Relaxed point defects in Pd9GaSn2 (I4mm)

Each is one defect in a periodic cell, named by the atoms that it adds and removes. Nearby atoms may have rearranged, and its site needn't be the most stable one. Unless it was free, the lattice is the bulk crystal's, which may come from another functional.

One interstitial S atom (Ga9Pd81SSn18), relaxed in r2SCAN with the lattice free:
109
Lattice="-0.003 12.0199 -0.0287 -6.1033 5.9836 11.6193 0.0062 23.984 23.2161" pbc="T T T"
Pd -0.052 10.002 1.756
Pd -0.064 8.037 3.806
Sn -1.973 10.013 3.84
Sn -1.917 13.975 3.792
Sn -1.861 6.001 3.888
Pd -2.056 3.962 5.759
Pd -0.009 10.002 5.846
Pd -2.043 12.017 5.812
Pd -2.034 7.98 5.873
Pd -0.163 16.01 7.748
Pd -4.066 4.169 7.819
Pd -4.084 7.953 7.763
Sn -2.036 9.98 7.756
Pd -0.019 12.011 7.814
Sn -1.983 14.02 7.802
Sn -2.059 18.005 7.754
Pd -2.008 8.001 9.638
Pd -2.153 11.952 9.627
Pd -4.079 14.015 9.567
Pd -4.09 9.917 9.814
Pd -0.033 14.038 9.796
Pd -2.092 16.03 9.805
Pd -4.071 18.063 9.853
Ga -0.548 11.932 11.487
Ga -0.163 16.11 11.544
Ga -4.083 11.996 11.578
Pd -2.184 13.925 11.566
Pd -5.948 13.956 11.566
Ga -4.093 15.954 11.578
Pd -1.97 18.125 11.559
Ga -4.084 20.004 11.601
Ga -0.07 20.02 11.561
Pd -2.036 21.908 11.566
Pd -2.03 15.992 13.336
Pd -4.08 17.926 13.32
Pd -4.082 10.001 13.387
Pd -6.082 11.963 13.449
Pd -2.084 11.962 13.498
Pd -4.076 13.999 13.544
Pd 0.003 18.021 13.454
Pd -6.028 19.98 13.48
Pd -2.121 19.985 13.507
Pd -0.019 21.908 13.485
Pd -2.007 14.025 15.442
Sn -4.074 16 15.392
Pd -6.054 17.937 15.429
Pd -2.099 17.917 15.422
Sn -4.074 19.973 15.431
Sn -0.112 19.961 15.405
Sn -4.086 11.985 15.473
Sn -0.066 15.996 15.455
Pd -6.004 22.008 15.461
Pd -2.14 22.015 15.459
Sn -0.149 23.988 15.45
Pd -4.073 14.032 17.361
Pd -0.003 18.001 17.389
Pd -6.079 19.971 17.415
Pd -2.067 19.974 17.382
Pd -2.03 28.001 17.448
Pd -4.07 17.935 17.467
Pd -6.076 24.028 17.46
Pd -2.056 24.013 17.454
Pd -4.075 22.015 17.571
Sn -4.057 19.937 19.34
Pd -1.88 21.952 19.37
Sn -4.067 24.144 19.385
Pd -2.117 26.019 19.41
Pd -6.003 26.051 19.428
Sn -0.011 27.974 19.359
Pd -1.982 30.042 19.37
Sn -0.058 32.001 19.406
Sn -4.065 28.008 19.455
Pd -4.07 22.03 20.938
Pd -3.981 18.098 21.289
Pd -6.086 24.002 21.326
Pd -2.05 23.98 21.322
Pd -0.026 25.976 21.26
Pd -2.047 28.009 21.344
Pd -6.045 28.037 21.412
Pd -2.003 32.037 21.483
Pd -4.059 25.983 21.648
Ga -1.735 29.928 23.128
Pd -4.115 20.754 23.231
Pd -4.062 23.595 23.178
Pd -0.067 24.059 23.181
Ga -1.956 25.998 23.183
Pd -0.029 27.91 23.182
Ga -1.896 34.084 23.153
Pd -3.994 28.217 23.31
S -4.487 30.573 23.577
Pd -4.064 25.91 24.692
Pd -2.05 31.913 24.9
Pd -6.098 20.005 25.092
Pd -2.031 24.012 25.072
Pd -1.977 27.903 25.126
Pd -4.053 34.155 25.451
Pd -4.023 29.767 25.667
Pd -4.055 24.32 27.104
Pd -4.061 27.509 27.077
Pd -4.021 32.035 27.102
Pd -4.068 29.91 28.844
Pd -4.071 34.026 28.939
Pd -6.082 27.946 28.974
Pd -6.091 31.964 29.043
Pd -4.071 37.981 29.33
Sn -6.088 29.967 30.982
Pd -4.115 35.824 30.994
Pd -6.048 35.948 32.928
Pd -6.054 40.014 32.988
